Relaxed crystal structures

Ge3O5 (Pmmn), relaxed in r2SCAN:
{"group": "Pmmn", "origin": 2, "cell": {"a": 5.205, "b": 8.108, "c": 5.119}, "sites": [["Ge", "2a", 0.25, 0.25, 0.1049], ["Ge", "4e", 0.25, 0.5626, 0.4605], ["O", "2b", 0.25, 0.75, 0.2866], ["O", "8g", 0.0153, 0.0784, 0.3003]]}

Ge3O5 (P21/c), relaxed in r2SCAN:
{"group": "P2_1/c", "cell": {"a": 14.947, "b": 4.452, "c": 5.287, "beta": 90.21}, "sites": [["Ge", "4e", 0.0802, -0.0009, 0.8522], ["Ge", "4e", 0.2401, 0.0034, 0.5548], ["Ge", "4e", 0.4018, -0.0047, 0.2403], ["O", "4e", 0.0314, 0.6919, 0.6372], ["O", "4e", 0.1285, 0.3072, 0.0674], ["O", "4e", 0.1921, 0.6932, 0.3403], ["O", "4e", 0.2892, 0.3021, 0.7737], ["O", "4e", 0.354, 0.6812, 0.043]]}

Ge3O5 (P1), relaxed in r2SCAN:
{"group": "P1", "cell": {"a": 5.058, "b": 4.765, "c": 5.529, "alpha": 96.88, "beta": 84.88, "gamma": 120.79}, "sites": [["Ge", "1a", 0.459, 0.044, 0.027], ["Ge", "1a", -0.0076, 0.4821, 0.6601], ["Ge", "1a", 0.5505, 0.5196, 0.3098], ["O", "1a", 0.671, 0.1194, 0.7471], ["O", "1a", 0.909, 0.6448, 0.4328], ["O", "1a", 0.0892, 0.7392, 0.9326], ["O", "1a", 0.2853, 0.4015, 0.5604], ["O", "1a", 0.6106, 0.8792, 0.2049]]}

Ge3O5 (P21/c), relaxed in r2SCAN:
{"group": "P2_1/a", "cell": {"a": 7.025, "b": 8.826, "c": 6.657, "beta": 115.66}, "sites": [["Ge", "4e", 0.2756, 0.457, 0.2396], ["Ge", "4e", 0.5112, 0.2426, 0.7704], ["Ge", "4e", 0.7543, 0.4298, 0.2576], ["O", "4e", 0.7567, 0.3252, 0.7625], ["O", "4e", 0.9447, 0.3373, 0.4862], ["O", "4e", 0.0868, 0.198, 0.0632], ["O", "4e", 0.4237, 0.4527, 0.6831], ["O", "4e", 0.6398, 0.0481, 0.8867]]}

Ge3O5 (Pmn21), relaxed in r2SCAN:
{"group": "Pmn2_1", "cell": {"a": 2.889, "b": 13.884, "c": 4.422}, "sites": [["Ge", "2a", 0, 0.0791, -0.0031], ["Ge", "2a", 0, 0.7627, -0.0016], ["Ge", "2a", 0, 0.3988, 0], ["O", "2a", 0, 0.982, 0.6914], ["O", "2a", 0, 0.8599, 0.3015], ["O", "2a", 0, 0.1769, 0.2996], ["O", "2a", 0, 0.2979, 0.6964], ["O", "2a", 0, 0.6605, 0.7087]]}

Ge3O5 (P21/c), relaxed in r2SCAN:
{"group": "P2_1/c", "cell": {"a": 29.782, "b": 4.443, "c": 5.288, "beta": 90.03}, "sites": [["Ge", "4e", 0.0402, 0, 0.8515], ["Ge", "4e", 0.1207, 0.0002, 0.5546], ["Ge", "4e", 0.2012, -0.0006, 0.2576], ["Ge", "4e", 0.2815, 0.0033, 0.959], ["Ge", "4e", 0.3627, 0.9959, 0.6434], ["Ge", "4e", 0.4588, 0.0044, 0.1662], ["O", "4e", 0.0157, 0.6926, 0.6367], ["O", "4e", 0.0647, 0.3074, 0.0664], ["O", "4e", 0.0962, 0.6925, 0.3397], ["O", "4e", 0.1452, 0.3077, 0.7694], ["O", "4e", 0.1766, 0.6928, 0.0428], ["O", "4e", 0.2255, 0.3066, 0.4728], ["O", "4e", 0.2573, 0.6938, 0.7446], ["O", "4e", 0.3061, 0.3016, 0.1779], ["O", "4e", 0.3387, 0.682, 0.4458], ["O", "4e", 0.482, 0.3156, 0.3652]]}

Ge3O5 (P21/c), relaxed in r2SCAN:
{"group": "P2_1/c", "cell": {"a": 29.21, "b": 4.424, "c": 5.256, "beta": 94.19}, "sites": [["Ge", "2a", 0, 0, 0], ["Ge", "4e", 0.0825, 0, 0.7356], ["Ge", "4e", 0.165, 0.0002, 0.4713], ["Ge", "4e", 0.2476, -0.0009, 0.207], ["Ge", "4e", 0.3299, 0.0038, 0.9409], ["Ge", "4e", 0.4135, 0.9914, 0.6625], ["Ge", "2d", 0.5, 0.5, 0], ["O", "4e", 0.0252, 0.307, 0.2244], ["O", "4e", 0.0573, 0.693, 0.5112], ["O", "4e", 0.1077, 0.307, 0.9601], ["O", "4e", 0.1399, 0.6929, 0.2469], ["O", "4e", 0.1902, 0.3072, 0.6958], ["O", "4e", 0.2224, 0.6933, 0.9825], ["O", "4e", 0.2726, 0.3058, 0.4318], ["O", "4e", 0.3051, 0.694, 0.717], ["O", "4e", 0.3555, 0.3022, 0.169], ["O", "4e", 0.3882, 0.6816, 0.4529]]}

Ge3O5 (Pbca), relaxed in r2SCAN:
{"group": "Pbca", "cell": {"a": 29.999, "b": 4.454, "c": 5.285}, "sites": [["Ge", "8c", 0.0399, 0.999, 0.8513], ["Ge", "8c", 0.1196, 0.0035, 0.5522], ["Ge", "8c", 0.2002, 0.995, 0.2363], ["O", "8c", 0.0157, 0.6918, 0.637], ["O", "8c", 0.064, 0.3073, 0.0659], ["O", "8c", 0.0957, 0.6931, 0.3383], ["O", "8c", 0.1441, 0.3023, 0.7705], ["O", "8c", 0.1764, 0.681, 0.0393]]}

Ge3O5 (P21/c), relaxed in r2SCAN+rVV10:
{"group": "P2_1/c", "cell": {"a": 14.692, "b": 4.431, "c": 5.275, "beta": 89.93}, "sites": [["Ge", "4e", 0.0815, -0.0008, 0.8505], ["Ge", "4e", 0.2442, 0.0031, 0.5498], ["Ge", "4e", 0.4088, -0.0034, 0.2328], ["O", "4e", 0.0319, 0.6927, 0.6367], ["O", "4e", 0.1307, 0.3065, 0.0647], ["O", "4e", 0.1953, 0.6941, 0.3364], ["O", "4e", 0.294, 0.3012, 0.7681], ["O", "4e", 0.3601, 0.6827, 0.0352]]}
